Relaxed structures: R-3 BaSnF6(10-10) on Immm Rb2PtS2(001)

1 cell of BaSnF6(10-10) on 2 of Rb2PtS2(001), with [0001] along [010]; the film is strained by −0.5% and −0.8% in the plane and +0.6% along its normal. The learned potential PET-MAD placed the film on the substrate, for up to three pairs of terminations. DFT then relaxed up to 6 Å on each side of the interface, with the rest of the substrate held and the rest of the film rigid, and the same atoms of each slab alone.

The interface (9 Ba, 54 F, 10 Pt, 20 Rb, 20 S and 9 Sn atoms), relaxed in r2SCAN+rVV10:
122
Lattice="0 7.2623 0 -7.283 0 0 0 0 60.48" pbc="T T F"
Rb -5.463 3.635 7.781
Rb -1.821 3.635 7.781
Pt -5.469 0.001 9.444
Pt -1.827 0.001 9.444
S -3.646 1.522 9.442
S -0.005 1.522 9.442
S -3.649 5.741 9.442
S -0.008 5.741 9.442
Rb -5.469 3.631 11.399
Rb -1.827 3.631 11.399
Rb -7.282 7.261 12.477
Rb -3.64 7.261 12.477
S -5.462 2.104 14.377
S -1.821 2.104 14.377
Pt -3.642 3.631 14.377
Pt 0 3.631 14.377
S -5.462 5.158 14.377
S -1.821 5.158 14.377
Rb -3.642 0 16.255
Rb 0 0 16.255
Rb -5.462 3.631 17.395
Rb -1.821 3.631 17.395
Pt -5.462 0 19.273
Pt -1.821 0 19.273
S -3.642 1.527 19.273
S 0 1.527 19.273
S -3.642 5.736 19.273
S 0 5.736 19.273
Rb -5.462 3.631 21.151
Rb -1.821 3.631 21.151
Rb -3.642 0 22.291
Rb 0 0 22.291
S -5.462 2.104 24.169
S -1.821 2.104 24.169
Pt -3.642 3.631 24.169
Pt 0 3.631 24.169
S -5.462 5.158 24.169
S -1.821 5.158 24.169
Rb -3.63 0.002 26.093
Rb -7.273 7.261 26.113
Rb -5.431 3.609 27.139
Rb -1.778 3.6 27.239
S -7.249 5.734 29.109
S -3.574 5.741 29.056
Pt -1.77 7.253 29.135
S -7.241 1.498 29.223
S -3.58 1.499 29.179
Pt -5.412 7.249 29.174
Rb -5.373 3.673 30.588
Rb -1.781 3.599 31.157
F -5.302 5.596 32.632
F -6.801 3.081 32.949
F -4.269 3.072 33.471
Ba -5.611 0.677 33.975
Sn -5.705 4.307 34.069
F -7.199 5.565 34.444
F -1.671 3.299 34.66
F -3.104 0.728 34.891
F -4.505 5.499 35.118
F -0.542 0.748 35.517
F -6.071 3.059 35.545
Sn -2.031 1.956 36.042
Ba -1.994 5.545 36.227
F -3.549 3.122 36.53
F -5.234 0.665 36.731
F -6.702 5.513 37.149
F -0.944 3.108 37.237
F -2.396 0.68 37.517
F -4.131 5.52 37.912
Ba -5.65 3.113 38.284
Sn -5.635 6.749 38.271
F -7.146 0.712 38.62
F -1.571 5.548 38.886
F -3.079 3.103 39.272
F -4.562 0.724 39.378
F -6.069 5.539 39.766
F -0.504 3.117 39.996
Ba -1.997 0.702 40.39
Sn -1.999 4.333 40.388
F -3.495 5.551 40.775
F -5.212 3.127 41.011
F -6.72 0.682 41.398
F -0.921 5.566 41.504
F -2.428 3.119 41.891
F -4.145 0.696 42.121
Sn -5.641 1.913 42.514
Ba -5.638 5.543 42.515
F -7.137 3.13 42.9
F -1.571 0.706 43.136
F -3.079 5.524 43.523
F -4.562 3.145 43.629
F -6.069 0.698 44.016
F -0.504 5.538 44.247
Ba -1.997 3.123 44.64
Sn -1.999 6.754 44.639
F -3.495 0.709 45.025
F -5.212 5.548 45.261
F -6.72 3.103 45.648
F -0.921 0.724 45.754
F -2.428 5.539 46.141
F -4.145 3.117 46.372
Ba -5.621 0.697 46.809
Sn -5.645 4.336 46.752
F -7.136 5.562 47.156
F -1.608 3.174 47.497
F -3.055 0.748 47.758
F -4.565 5.535 47.886
F -6.06 3.127 48.263
F -0.461 0.741 48.493
Ba -2.014 5.587 48.892
Sn -1.985 1.904 48.969
F -3.487 3.115 49.43
F -5.191 0.657 49.545
F -6.767 5.594 50.033
F -0.952 3.163 50.115
F -2.393 0.586 50.337
F -4.102 5.538 50.679
Ba -5.689 3.119 50.938
Sn -5.591 6.792 51.15
F -7.07 0.799 51.446
F -4.585 0.871 52.174
F -5.95 5.435 52.53

The strained slab of R-3 BaSnF6(10-10) alone (9 Ba, 54 F and 9 Sn atoms), relaxed in r2SCAN+rVV10:
72
Lattice="0 7.2623 0 -7.283 0 0 0 0 33.6" pbc="T T F"
F -5.289 5.643 6.824
F -6.662 2.954 7.178
F -4.171 3.028 7.893
Sn -5.65 4.287 8.2
Ba -5.552 0.697 8.388
F -7.139 5.531 8.667
F -1.569 3.235 8.992
F -3.015 0.667 9.218
F -4.473 5.485 9.307
F -6.048 3.153 9.793
F -0.476 0.705 9.884
Sn -1.972 1.918 10.361
Ba -1.953 5.5 10.441
F -3.497 3.076 10.83
F -5.18 0.689 11.052
F -6.68 5.551 11.437
F -0.904 3.074 11.566
F -2.353 0.65 11.829
F -4.107 5.527 12.167
Ba -5.617 3.126 12.518
Sn -5.599 6.75 12.568
F -7.099 0.713 12.923
F -1.53 5.542 13.174
F -3.039 3.097 13.561
F -4.522 0.718 13.667
F -6.029 5.534 14.054
F -0.463 3.111 14.285
Ba -1.957 0.696 14.678
Sn -1.959 4.327 14.677
F -3.455 5.545 15.063
F -5.172 3.121 15.3
F -6.68 0.676 15.686
F -0.881 5.56 15.792
F -2.388 3.113 16.179
F -4.105 0.69 16.41
Sn -5.6 1.907 16.802
Ba -5.598 5.537 16.803
F -7.097 3.124 17.188
F -1.53 0.7 17.425
F -3.039 5.518 17.811
F -4.522 3.139 17.917
F -6.029 0.692 18.305
F -0.463 5.532 18.535
Ba -1.957 3.117 18.928
Sn -1.959 6.748 18.927
F -3.455 0.703 19.314
F -5.172 5.542 19.55
F -6.68 3.097 19.936
F -0.881 0.718 20.042
F -2.388 5.534 20.43
F -4.105 3.111 20.66
Sn -5.605 4.33 21.04
Ba -5.581 0.691 21.097
F -7.096 5.556 21.445
F -1.568 3.168 21.785
F -3.015 0.742 22.046
F -4.525 5.529 22.175
F -6.02 3.121 22.552
F -0.42 0.735 22.781
Ba -1.974 5.581 23.18
Sn -1.944 1.898 23.257
F -3.447 3.109 23.718
F -5.151 0.651 23.833
F -6.727 5.588 24.321
F -0.912 3.157 24.404
F -2.353 0.58 24.626
F -4.062 5.532 24.967
Ba -5.648 3.113 25.227
Sn -5.551 6.786 25.438
F -7.03 0.793 25.734
F -4.545 0.865 26.462
F -5.91 5.429 26.818
